Relaxed structures from a DFT study of one CO molecule in organosilicate glass (SiCOH) with two methyl groups to three Si (modelled as Si27C18O45H54)

They can include metastable forms, forms that only their symmetry keeps from distorting, and reference structures, such as a clean host or a free molecule. Many lattices were held, and may come from another functional. Learned potentials proposed many of the starting structures, and made any amorphous part.

A cell of the film with one added CO (19 C, 54 H, 46 O and 27 Si atoms), relaxed in r2SCAN+rVV10:
146
Lattice="12.2926 -0.1886 -0.4651 -0.1906 12.2777 -0.1508 -0.4662 -0.141 12.1896" pbc="T T T"
O 9.925 8.097 -0.483
C 3.08 7.042 -0.176
O 5.149 8.946 -0.197
O 11.075 10.452 -0.248
O 10.482 2.571 -0.021
Si 2.157 11.35 -0.044
Si 5.02 0.532 0.053
H 8.959 5.227 0.07
H 2.076 6.816 0.193
O 0.805 2.433 0.321
H 10.701 5.285 0.328
H 3.767 6.308 0.26
Si 3.617 8.734 0.287
H 8.749 12.073 0.305
O 3.551 0.066 0.549
O 5.489 3.662 0.624
Si 11.792 2.06 0.802
O 7.976 2.692 0.79
C 9.738 5.576 0.756
Si 9.606 7.385 0.946
O 7.104 10.233 1.002
Si 11.845 11.204 0.951
O 11.617 0.478 1.134
O 1.148 11.231 1.208
O 5.855 1.157 1.303
Si 6.497 2.663 1.429
O 8.099 7.811 1.419
H 9.608 5.042 1.7
O 3.501 9.007 1.876
O 10.648 7.996 2.066
Si 7.64 9.202 2.129
C 11.993 2.998 2.371
O 11.469 10.524 2.367
H -0.17 4.258 2.654
H 1.899 6.46 2.782
H 0.769 7.827 2.794
O 8.957 9.836 2.843
H 7.414 0.09 2.929
H 2.566 0.482 3.025
H 11.115 2.871 3.014
O 6.591 3.103 2.968
Si 10.515 9.358 2.974
H 3.554 3.416 3.08
O 6.491 8.957 3.215
C 1.627 7.382 3.307
H 0.577 2.826 3.385
Si 3.078 8.509 3.364
H 4.166 5.019 3.533
H 9.014 4.518 3.798
C 4.035 3.989 3.882
C 7.64 0.174 3.995
O 4.331 7.672 3.987
C 2.335 0.365 4.087
H 8.271 1.058 4.143
H 8.031 11.574 4.137
H 1.268 0.138 4.186
Si 5.667 3.259 4.317
H 1.309 7.098 4.315
O 2.769 9.829 4.26
O 6.726 6.621 4.388
Si 5.875 8.004 4.381
O 4.761 11.555 4.379
H 9.709 5.997 4.484
H 2.537 1.314 4.594
H 3.358 4.007 4.742
C 9.116 5.107 4.715
C 10.991 9.081 4.725
Si 3.177 11.338 4.717
Si 6.125 0.297 5.018
O 5.489 1.801 5.002
H 10.403 8.282 5.189
H -0.239 9.016 5.265
H 10.824 9.998 5.302
O 6.507 4.186 5.352
H 9.672 4.504 5.44
Si 7.437 5.52 5.352
C 5.92 8.84 6.005
H 5.295 9.734 5.974
H 6.932 9.146 6.282
O 2.978 11.442 6.326
O 6.533 -0.059 6.551
H 8.392 2.216 6.648
H 4.48 5.246 6.705
H 5.546 8.186 6.798
O 7.495 6.106 6.858
O 0.918 6.539 6.887
C -0.158 6.442 7.238
H 11.934 0.461 7.282
H 3.521 3.928 7.406
C 4.057 4.856 7.635
C 8.83 2.264 7.651
H 9.447 3.166 7.707
H 3.179 8.678 7.703
H 9.483 1.395 7.776
Si 3.184 11.118 7.898
H 3.329 5.584 8.009
H 1.548 9.295 7.989
Si 6.221 11.824 7.952
H -0.482 11.239 8.126
C 2.6 9.413 8.273
O 7.321 10.683 8.291
O 4.751 11.264 8.296
Si 7.579 6.468 8.438
O 6.385 3.394 8.479
H 9.943 5.846 8.466
C -0.305 0 8.626
O 7.597 8.083 8.569
H 11.071 -0.059 8.747
O 2.55 -0.038 8.887
Si 7.482 2.286 8.909
Si 5.35 4.566 8.907
O 6.745 0.841 9.008
C 9.107 5.749 9.167
O 6.222 5.922 9.166
H 11.416 7.66 9.345
H 2.692 9.182 9.338
Si 7.715 9.502 9.313
H 8.983 4.692 9.413
Si 1.18 0.367 9.648
H 11.471 3.984 9.833
O 9.249 9.735 9.777
H 0.7 4.973 9.854
O 1.252 1.943 10.038
H 0.005 9.38 10.002
H 9.376 6.264 10.093
C 11.732 8.421 10.067
O 4.614 4.136 10.289
O 8.062 2.656 10.393
O 6.746 9.526 10.597
C 0.164 4.473 10.668
H 2.623 6.755 10.929
Si 10.253 9.123 10.898
O 0.88 11.781 10.877
H 9.208 -0.222 11.041
H 7.456 -0.122 11.206
O 4.407 1.594 11.151
H 0.122 8.137 11.244
Si 1.097 3.003 11.264
Si 4.149 3.181 11.481
H 0.01 5.207 11.464
O 5.118 11.388 11.474
C 8.4 0.153 11.676
O 2.257 9.749 11.746
Si 8.495 1.971 11.81
O 2.583 3.424 11.786
Si 5.798 9.952 11.811

A cell of the film with one added CO (19 C, 54 H, 46 O and 27 Si atoms), relaxed in r2SCAN+rVV10:
146
Lattice="12.2926 -0.1886 -0.4651 -0.1906 12.2777 -0.1508 -0.4662 -0.141 12.1896" pbc="T T T"
O 9.916 8.153 -0.399
Si 6.256 10.128 -0.166
O 10.963 10.568 -0.241
O 10.441 2.671 -0.09
Si 2.21 11.432 -0.097
Si 5.047 0.566 0.144
O 0.745 2.425 0.148
Si 3.553 8.681 0.191
H 8.987 5.29 0.282
O 5.114 9.114 0.341
H 8.926 -0.128 0.416
H 10.745 5.378 0.379
O 3.588 0.088 0.649
Si 11.772 2.154 0.698
O 5.463 3.701 0.658
O 7.964 2.781 0.788
C 9.82 5.661 0.89
Si 11.811 11.324 0.901
O 1.09 11.362 1.049
O 11.566 0.594 1.105
Si 9.678 7.47 1.06
O 7.276 10.326 1.079
O 5.885 1.216 1.376
Si 6.501 2.734 1.464
O 8.189 7.893 1.591
O 2.922 8.379 1.647
H 9.784 5.141 1.849
O 10.76 8.113 2.123
C 12.095 3.143 2.216
Si 7.757 9.315 2.255
O 11.541 10.658 2.345
H 0.007 4.381 2.449
H 2.597 0.613 2.928
H 11.24 3.109 2.9
H 7.543 0.19 3.037
O 6.606 3.18 3.001
Si 10.647 9.484 3.022
O 9.078 9.937 2.967
H 3.543 3.338 3.075
H 0.673 2.924 3.207
Si 2.989 8.375 3.271
O 6.592 9.133 3.336
H 4.096 4.975 3.476
H 0.656 7.589 3.513
H 1.829 6.271 3.623
O 4.406 7.708 3.715
O 2.88 9.9 3.822
C 3.997 3.953 3.861
H 8.995 4.538 3.86
C 1.634 7.309 3.914
C 2.369 0.417 3.979
H 1.303 0.181 4.066
C 7.714 0.251 4.115
H 8.326 1.138 4.312
Si 5.653 3.307 4.335
Si 5.859 8.079 4.335
O 4.803 11.639 4.286
H 8.1 11.651 4.265
O 6.759 6.726 4.369
Si 3.214 11.337 4.504
H 2.567 1.325 4.558
H 9.71 6.002 4.563
H 3.312 3.973 4.715
C 9.082 5.131 4.777
C 11.21 9.262 4.755
H 1.585 7.34 5.008
Si 6.139 0.34 5.051
O 5.537 1.859 5.056
H 10.734 8.402 5.236
H 0.002 9.32 5.267
H 10.954 10.157 5.334
O 6.423 4.304 5.357
Si 7.399 5.605 5.356
H 9.593 4.517 5.526
C 5.668 8.798 6.01
H 5.004 9.665 5.983
O 2.943 11.228 6.104
O 0.79 2.691 6.416
H 6.627 9.12 6.421
O 6.436 -0.094 6.591
H 8.309 2.315 6.637
H 4.285 5.2 6.72
H 5.246 8.062 6.703
C 0.318 3.602 6.903
O 7.437 6.201 6.857
H 3.448 3.811 7.439
H 11.516 0.585 7.534
C 8.735 2.2 7.64
H 9.24 1.231 7.684
C 3.911 4.779 7.658
Si 2.974 11.174 7.718
H 9.487 2.984 7.781
H 3.064 8.74 7.926
H 1.389 9.309 7.863
Si 6.009 11.879 8.003
H 3.137 5.447 8.053
H 11.346 11.234 8.074
C 2.382 9.523 8.276
O 4.482 11.436 8.269
C 11.703 0.015 8.449
O 2.217 0.096 8.43
O 6.346 3.464 8.414
Si 7.454 6.524 8.444
H 9.836 5.997 8.547
O 7.013 10.703 8.473
O 7.439 8.134 8.608
Si 7.383 2.317 8.889
Si 5.262 4.571 8.887
O 6.566 0.917 9.017
O 6.074 5.966 9.118
H 10.956 0.313 9.195
C 8.975 5.816 9.201
H 11.332 7.818 9.329
H 8.891 4.739 9.362
H 2.318 9.459 9.366
Si 7.492 9.507 9.435
Si 1.114 0.504 9.541
H 0.694 5.077 9.812
O 1.317 2.079 9.911
H 11.472 4.138 9.879
O 9.023 9.787 9.885
C 11.607 8.598 10.046
H -0.169 9.585 9.973
H 9.185 6.274 10.172
O 4.615 4.106 10.299
O 7.966 2.715 10.366
H 3.552 7.262 10.358
C 0.197 4.586 10.654
O 6.54 9.385 10.736
O 1.14 11.891 10.732
Si 10.125 9.217 10.935
H 9.17 -0.12 10.996
H 1.928 6.885 10.968
H 7.421 -0.05 11.181
O 4.404 1.598 11.216
Si 1.104 3.076 11.184
H 0.029 8.356 11.22
C 2.959 7.092 11.264
Si 4.137 3.19 11.514
H 0.121 5.31 11.473
C 8.365 0.238 11.643
O 5.161 11.419 11.587
O 2.293 9.816 11.746
Si 8.448 2.054 11.781
O 2.569 3.449 11.797
H 3.358 6.2 11.757

A cell of the film with one added CO (19 C, 54 H, 46 O and 27 Si atoms), relaxed in r2SCAN+rVV10:
146
Lattice="12.2926 -0.1886 -0.4651 -0.1906 12.2777 -0.1508 -0.4662 -0.141 12.1896" pbc="T T T"
O 9.924 8.061 -0.396
O 10.976 10.476 -0.288
O 10.456 2.587 -0.154
Si 2.297 11.355 -0.167
O 0.749 2.34 0.016
Si 6.343 10.035 -0.031
Si 3.63 8.606 0.147
Si 5.122 0.469 0.215
H 8.786 12.021 0.219
H 9.014 5.2 0.36
H 10.775 5.277 0.358
O 5.168 9.047 0.454
Si 11.807 2.076 0.602
O 3.646 -0.01 0.663
O 5.544 3.614 0.716
O 8.017 2.639 0.812
Si 11.86 11.248 0.814
C 9.882 5.573 0.915
O 1.126 11.27 0.922
O 11.614 0.516 1.011
Si 9.756 7.385 1.076
O 7.353 10.222 1.225
O 5.913 1.129 1.47
Si 6.569 2.632 1.521
O 2.89 8.262 1.545
O 8.296 7.802 1.687
H 9.895 5.067 1.883
O 10.891 8.037 2.078
H 0.102 4.295 2.349
O 11.631 10.605 2.272
Si 7.891 9.216 2.385
C -0.118 3.247 2.578
H 11.332 3.036 2.812
H 2.652 0.508 2.872
Si 10.822 9.4 2.993
H 7.599 0.124 3.057
H 0.754 2.822 3.086
O 6.707 3.076 3.056
H 3.648 3.242 3.118
O 9.244 9.825 3.053
Si 3.057 8.265 3.163
H 4.221 4.865 3.537
H 0.777 7.376 3.517
O 4.53 7.663 3.499
O 6.785 9.035 3.529
H 2.014 6.114 3.567
O 2.924 9.785 3.727
C 2.42 0.302 3.921
C 4.102 3.842 3.914
H 9.108 4.558 3.929
C 1.784 7.141 3.872
H 1.353 0.069 4.003
C 7.768 0.118 4.137
H 8.149 11.5 4.231
Si 5.886 7.947 4.342
O 4.847 11.509 4.261
H 8.389 0.985 4.391
Si 5.749 3.172 4.391
O 6.729 6.559 4.399
Si 3.252 11.21 4.44
H 2.622 1.205 4.508
C 11.586 9.178 4.648
H 9.716 6.045 4.682
H 3.409 3.864 4.761
C 9.142 5.13 4.862
H 1.783 7.168 4.967
H 0.371 9.222 4.996
Si 6.187 0.183 5.063
O 5.612 1.714 5.09
H 11.177 8.332 5.207
H 11.443 10.087 5.243
O 6.528 4.144 5.429
Si 7.425 5.501 5.414
H 9.678 4.529 5.604
C 5.453 8.543 6.024
H 4.831 9.439 5.972
O 2.949 11.076 6.032
O 8.749 9.289 6.194
O 6.264 11.978 6.447
C 9.066 10.348 6.463
H 8.278 2.226 6.647
H 4.888 7.765 6.552
H 6.333 8.77 6.625
H 4.3 5.07 6.759
O 7.404 6.123 6.903
H 3.354 3.784 7.537
H 11.51 0.659 7.628
C 8.696 2.053 7.645
Si 2.933 11.075 7.648
H 9.152 1.058 7.653
C 3.901 4.716 7.714
H 9.486 2.791 7.814
H 1.288 9.269 7.822
H 2.944 8.647 7.886
Si 5.97 11.739 8.015
H 3.192 5.462 8.089
C 2.288 9.454 8.231
O 4.43 11.319 8.237
H 11.278 11.33 8.21
O 2.186 0.038 8.293
O 6.307 3.335 8.419
C 11.729 0.1 8.543
Si 7.443 6.417 8.494
H 9.843 5.983 8.566
O 6.938 10.567 8.564
O 7.374 8.019 8.689
Si 7.343 2.187 8.891
Si 5.255 4.455 8.929
O 6.516 0.792 9.005
C 8.992 5.723 9.207
O 6.091 5.828 9.186
H 11.066 0.473 9.332
H 8.946 4.634 9.286
H 2.233 9.405 9.322
H 11.392 7.677 9.354
Si 1.198 0.488 9.495
Si 7.483 9.389 9.51
H 11.659 4.168 9.829
H 0.926 5.032 9.784
O 9.046 9.655 9.848
O 1.507 2.044 9.873
H -0.147 9.466 9.964
C 11.641 8.482 10.054
H 9.186 6.118 10.208
O 4.626 3.996 10.349
H 3.82 7.244 10.333
O 7.918 2.594 10.37
C 0.392 4.565 10.618
O 1.302 11.837 10.645
H 2.126 6.909 10.746
Si 10.143 9.104 10.915
O 6.631 9.279 10.878
H 9.223 -0.21 10.955
H 7.472 -0.17 11.133
Si 1.217 3.01 11.156
C 3.127 7.06 11.161
H 0.064 8.276 11.248
O 4.51 1.5 11.281
H 0.344 5.29 11.438
C 8.41 0.123 11.605
Si 4.207 3.083 11.585
H 3.438 6.133 11.652
O 2.402 9.746 11.676
O 5.27 11.328 11.698
Si 8.463 1.941 11.763
O 2.638 3.313 11.899

A cell of the film (18 C, 54 H, 45 O and 27 Si atoms), relaxed in r2SCAN+rVV10:
144
Lattice="12.2926 -0.1886 -0.4651 -0.1906 12.2777 -0.1508 -0.4662 -0.141 12.1896" pbc="T T T"
O 9.945 8.083 -0.417
Si 6.294 10.071 -0.158
O 10.995 10.495 -0.248
O 10.476 2.597 -0.127
Si 2.243 11.376 -0.12
Si 5.084 0.511 0.143
O 0.78 2.36 0.127
Si 3.591 8.627 0.171
H 8.784 12.066 0.235
H 8.996 5.228 0.287
O 5.149 9.059 0.349
H 10.756 5.305 0.352
O 3.613 0.043 0.622
Si 11.804 2.088 0.672
O 5.533 3.648 0.664
O 8.015 2.686 0.793
C 9.842 5.595 0.878
Si 11.848 11.258 0.885
Si 9.712 7.406 1.045
O 1.127 11.296 1.03
O 11.603 0.527 1.082
O 7.311 10.267 1.09
O 5.91 1.154 1.387
Si 6.553 2.662 1.471
O 8.227 7.832 1.584
O 2.939 8.318 1.617
H 9.819 5.077 1.839
O 10.801 8.049 2.102
C 12.116 3.081 2.188
Si 7.8 9.251 2.258
O 11.584 10.595 2.332
H 0.027 4.32 2.421
H 2.616 0.557 2.932
H 11.258 3.046 2.867
H 7.581 0.108 3.046
O 6.666 3.105 3.008
Si 10.695 9.417 3.008
O 9.126 9.869 2.965
H 3.596 3.282 3.066
H 0.693 2.867 3.184
Si 3.016 8.312 3.241
O 6.645 9.064 3.349
H 4.171 4.914 3.453
H 0.689 7.513 3.495
H 1.871 6.201 3.581
O 4.44 7.656 3.676
C 4.056 3.898 3.848
O 2.9 9.835 3.797
H 9.028 4.501 3.853
C 1.672 7.235 3.885
C 2.389 0.35 3.982
H 1.324 0.11 4.066
C 7.742 0.166 4.126
H 8.359 1.048 4.33
Si 5.701 3.235 4.334
Si 5.884 8.009 4.326
O 4.825 11.568 4.273
H 8.119 11.562 4.28
O 6.767 6.645 4.367
Si 3.237 11.264 4.492
H 2.588 1.254 4.567
H 9.728 5.97 4.558
H 3.368 3.937 4.699
C 11.268 9.186 4.737
C 9.113 5.089 4.772
Si 6.161 0.263 5.048
O 5.566 1.786 5.049
H 1.634 7.255 4.979
H 10.802 8.319 5.215
H 0.062 9.253 5.242
H 11.008 10.075 5.322
O 6.471 4.222 5.365
Si 7.426 5.539 5.357
H 9.637 4.477 5.513
C 5.676 8.718 6.004
H 5.017 9.588 5.978
O 2.971 11.142 6.092
H 6.634 9.032 6.425
O 6.44 -0.172 6.591
H 8.283 2.259 6.631
H 4.333 5.136 6.721
H 5.245 7.978 6.687
O 7.457 6.138 6.858
H 11.571 0.661 7.545
H 3.399 3.834 7.487
H 9.204 1.14 7.649
C 8.717 2.119 7.627
C 3.936 4.771 7.672
Si 2.989 11.089 7.707
H 9.486 2.885 7.772
H 1.391 9.236 7.839
H 3.062 8.656 7.904
Si 6.018 11.798 8.002
H 3.216 5.505 8.05
H 11.304 11.304 8.071
C 2.383 9.44 8.257
O 4.495 11.34 8.269
O 2.235 0.019 8.409
O 6.336 3.384 8.421
Si 7.49 6.456 8.446
C 11.729 0.071 8.453
H 9.876 5.941 8.529
O 7.033 10.629 8.469
O 7.469 8.064 8.615
Si 7.378 2.239 8.888
Si 5.281 4.517 8.899
O 6.565 0.836 9.019
O 6.123 5.892 9.136
H 11.011 0.412 9.207
C 9.02 5.744 9.184
H 8.94 4.664 9.325
H 11.369 7.752 9.318
H 2.317 9.371 9.346
Si 7.522 9.441 9.436
Si 1.158 0.464 9.533
H 0.805 5.014 9.81
O 1.428 2.022 9.927
H 11.564 4.105 9.875
H -0.149 9.528 9.95
O 9.056 9.723 9.874
C 11.64 8.538 10.03
H 9.232 6.186 10.161
O 4.627 4.066 10.312
O 7.971 2.639 10.361
H 3.67 7.195 10.368
C 0.293 4.536 10.651
O 6.578 9.327 10.744
O 1.158 11.823 10.71
H 1.996 6.882 10.867
Si 10.157 9.15 10.922
H 9.206 -0.191 10.961
H 7.458 -0.129 11.159
O 4.463 1.551 11.22
Si 1.175 3.015 11.194
C 3.013 7.046 11.232
H 0.07 8.308 11.202
Si 4.188 3.139 11.533
H 0.229 5.266 11.466
C 8.404 0.159 11.617
O 5.2 11.362 11.595
H 3.342 6.136 11.743
O 2.341 9.765 11.721
Si 8.48 1.975 11.764
O 2.623 3.38 11.852

A cell of the film with one added CO (19 C, 54 H, 46 O and 27 Si atoms), relaxed in r2SCAN+rVV10:
146
Lattice="12.0639 -0.3809 0.3076 -0.384 12.4813 -0.1706 0.303 -0.1637 11.7878" pbc="T T T"
O 5.47 1.712 0.23
O 5.422 8.374 0.234
H 4.972 11.151 0.184
Si 6.748 0.72 0.282
Si 3.95 2.271 0.276
H 10.895 2.492 0.282
C 11.871 2.979 0.34
H 6.704 10.776 0.253
H 0.474 2.692 0.591
O 8.887 9.011 0.641
C 5.934 11.481 0.587
Si 7.511 5.097 0.658
O 11.605 11.805 0.652
O 2.947 1.102 0.806
O 2.271 8.025 0.795
O 0.247 9.695 0.876
O 1.228 5.601 0.961
Si 11.78 4.637 1.131
O 8.043 6.551 1.104
O 8.432 3.895 1.274
O 6.032 4.91 1.286
O 7.814 1.285 1.372
O 3.868 3.433 1.409
Si 0.057 11.175 1.505
O 3.73 6.051 1.61
Si 2.24 6.653 1.642
H 5.887 11.392 1.676
Si 8.55 7.924 1.813
Si 4.599 4.747 1.975
O 1.491 11.687 2.064
Si 8.349 2.552 2.176
Si 2.612 0.653 2.342
H 10.876 7.343 2.322
O 11.126 4.585 2.623
O 9.854 2.274 2.743
O 7.321 8.594 2.669
C 9.987 7.605 2.899
O 1.567 1.719 3.002
O 11.052 10.775 3.012
H 4.87 1.306 3.095
H 4.242 12.034 3.07
O 1.781 6.92 3.163
C 4.145 0.528 3.36
O 7.4 2.803 3.477
H 10.226 8.502 3.472
Si 10.585 3.445 3.63
O 4.735 4.593 3.588
H 9.788 6.79 3.6
O 5.751 6.952 4
H 8.971 0.062 4.105
Si 6.648 8.3 4.1
H 8.301 10.815 4.164
H 3.914 0.66 4.42
Si 0.72 1.934 4.38
O 3.019 8.938 4.371
O 11.793 2.825 4.48
Si 1.861 7.799 4.504
O 5.632 9.498 4.529
Si 10.66 11.363 4.483
C 8.853 11.678 4.55
O 9.433 4.038 4.627
Si 5.52 5.504 4.673
O 0.426 8.47 4.753
Si 7.877 3.555 4.852
O 11.894 0.229 4.972
O 6.948 4.866 5.057
O 7.812 8.1 5.19
Si 4.229 9.416 5.363
H 2.502 3.117 5.578
O 11.104 10.274 5.597
H 2.912 11.449 5.647
H 8.524 11.85 5.58
C 1.81 2.302 5.818
O 2.267 6.849 5.769
O 4.633 5.646 6.017
H 4.617 11.775 6.006
H 2.396 1.43 6.125
C 3.811 11.045 6.123
H 6.688 1.932 6.202
Si 11.532 8.819 6.154
C 7.654 2.443 6.296
O 10.203 7.898 6.327
H 8.433 1.68 6.367
O 4.368 8.248 6.517
Si 8.608 8.051 6.601
H 1.205 2.615 6.676
Si 3.643 6.779 6.655
H 7.631 3.018 7.226
H 8.337 5.701 7.224
H 3.606 10.927 7.191
O 8.358 9.492 7.317
H 1.195 10.136 7.286
C 0.386 9.41 7.429
C 8.044 6.661 7.658
H 6.955 6.658 7.78
H 0.835 8.472 7.769
H 5.782 11.188 8.073
H 11.966 6.04 8.291
C 3.315 6.348 8.404
H 0.265 -0.04 8.533
H 10.765 1.685 8.538
H 9.149 2.404 8.512
H 2.919 5.33 8.471
H 11.809 9.402 8.541
H 5.584 9.485 8.513
H 8.503 6.748 8.647
Si 7.921 10.208 8.697
O 8.687 11.652 8.717
C 6.098 10.414 8.779
H 2.596 7.026 8.874
H 10.85 4.856 8.966
H 0.516 5.108 8.998
H 4.243 6.385 8.985
C 9.885 1.913 9.149
C 11.755 5.436 9.179
H 1.285 12.129 9.4
C 0.68 0.11 9.537
H 0.817 1.185 9.694
H 3.695 1.911 9.676
H 2.025 10.198 9.739
H 5.773 10.72 9.776
Si 9.217 0.399 9.95
H 10.187 2.624 9.925
H 4.49 3.452 10.037
O 8.413 9.295 9.96
H 7.074 5.43 10.149
H 8.746 4.857 10.176
H 3.5 9.4 10.285
C 3.758 2.725 10.405
H 7.417 3.704 10.39
O 10.227 7.437 10.449
H 2.784 3.222 10.454
O 7.754 0.668 10.604
C 7.757 4.721 10.623
C 2.591 9.908 10.628
Si 11.515 6.465 10.686
O 0.75 7.775 10.677
O 10.853 9.986 10.677
H 0.502 3.294 10.802
Si 9.673 8.894 10.892
Si 11.227 11.55 10.971
O 10.227 -0.072 11.146
C 5.644 7.588 11.076
H 2.887 10.814 11.167
Si 1.586 8.763 11.662
O 11.234 5.517 11.987

A cell of the film with one added CO (19 C, 54 H, 46 O and 27 Si atoms), relaxed in r2SCAN+rVV10:
146
Lattice="12.0639 -0.3809 0.3076 -0.384 12.4813 -0.1706 0.303 -0.1637 11.7878" pbc="T T T"
Si 6.649 0.749 0.159
H 6.573 10.814 0.243
Si 3.923 2.369 0.31
C 11.847 2.952 0.293
C 5.745 11.516 0.392
H 0.435 2.652 0.546
Si 7.455 5.129 0.696
O 8.912 9.014 0.688
O 11.589 11.814 0.693
O 2.944 1.165 0.802
O 2.249 7.962 0.836
O 0.284 9.7 0.855
O 1.209 5.538 0.99
O 8.365 3.842 1.142
Si 11.757 4.6 1.102
O 8.14 6.527 1.104
O 7.642 1.271 1.339
H 5.448 11.442 1.442
O 6.082 5.009 1.538
Si 0.095 11.168 1.507
O 4.03 3.36 1.594
O 3.701 5.979 1.663
Si 2.216 6.591 1.68
Si 8.601 7.898 1.841
O 1.537 11.693 2.03
Si 8.247 2.539 2.101
Si 4.625 4.749 2.137
Si 2.629 0.672 2.331
H 10.933 7.342 2.321
O 11.058 4.532 2.572
O 9.746 2.238 2.676
O 7.349 8.512 2.705
C 10.05 7.59 2.914
H 4.955 1.215 2.987
O 1.561 1.706 3.005
O 11.127 10.723 3.042
O 1.756 6.851 3.204
H 4.17 12.006 3.191
C 4.165 0.547 3.349
O 7.314 2.853 3.4
H 10.291 8.481 3.496
Si 10.508 3.389 3.568
H 9.867 6.763 3.606
O 4.671 4.638 3.756
H 9.009 0.011 4.069
H 8.362 10.755 4.056
O 5.867 6.898 4.171
Si 6.742 8.259 4.175
O 3.144 8.828 4.314
H 3.961 0.841 4.383
Si 0.69 1.919 4.366
O 11.709 2.753 4.414
Si 1.925 7.764 4.514
Si 10.69 11.318 4.495
C 8.879 11.612 4.499
O 9.376 3.998 4.577
O 5.725 9.459 4.596
Si 7.843 3.457 4.829
Si 5.535 5.471 4.842
O 0.545 8.537 4.768
O 11.915 0.189 4.99
O 6.902 4.713 5.226
O 7.954 8.124 5.221
Si 4.28 9.386 5.352
H 2.874 11.382 5.525
H 8.498 11.745 5.516
H 2.407 3.204 5.556
O 11.108 10.244 5.631
C 1.756 2.358 5.801
O 2.302 6.84 5.809
H 6.902 1.51 5.944
H 4.563 11.795 5.858
C 3.79 11.038 6.016
H 2.385 1.516 6.108
C 7.743 2.181 6.148
H 8.65 1.573 6.207
O 4.666 5.67 6.19
Si 11.616 8.813 6.18
O 10.342 7.811 6.337
Si 8.755 8.007 6.627
O 4.365 8.284 6.571
H 1.138 2.643 6.66
Si 3.646 6.818 6.745
H 7.563 2.642 7.123
H 3.597 10.965 7.091
H 8.442 5.656 7.23
H 1.231 10.184 7.34
O 8.585 9.439 7.377
C 0.446 9.429 7.464
H 7.05 6.618 7.742
C 8.142 6.618 7.656
H 5.954 10.949 7.684
H 0.92 8.503 7.802
O 5.223 1.317 8.238
H 11.918 6.082 8.265
H 9.213 2.346 8.403
C 3.283 6.463 8.505
H 5.707 9.389 8.473
H 0.318 -0.055 8.573
H 10.86 1.742 8.637
H 2.919 5.437 8.621
H 11.843 9.391 8.57
C 6.197 10.362 8.576
H 8.569 6.701 8.66
Si 8.018 10.191 8.687
O 8.754 11.65 8.715
H 0.492 5.137 8.944
H 2.533 7.139 8.926
C 4.677 0.624 8.953
H 10.819 4.891 8.956
C 9.905 1.932 9.138
H 4.197 6.558 9.102
C 11.73 5.468 9.151
H 5.773 10.874 9.443
H 1.312 12.094 9.471
C 0.717 0.096 9.582
H 0.871 1.17 9.734
H 2.185 10.091 9.719
Si 9.247 0.412 9.935
H 10.074 2.693 9.909
H 3.009 2.463 9.957
O 8.409 9.328 10.018
H 4.351 3.613 10.087
H 8.417 4.908 10.129
H 6.832 5.666 10.314
H 6.996 3.896 10.425
H 3.627 9.343 10.416
O 7.764 0.681 10.54
O 10.235 7.46 10.47
C 3.55 3.117 10.646
C 7.469 4.853 10.674
Si 11.518 6.475 10.676
O 0.767 7.765 10.675
C 2.683 9.842 10.661
O 10.852 10.006 10.706
H 0.491 3.271 10.761
Si 9.678 8.911 10.932
H 2.857 3.887 11.002
Si 11.232 11.566 11.002
O 10.24 -0.039 11.155
H 2.917 10.776 11.183
H 5.204 11.021 11.569
Si 1.621 8.728 11.672
O 5.705 1.615 11.779
H 11.167 2.315 12.009
O 11.247 5.504 11.96
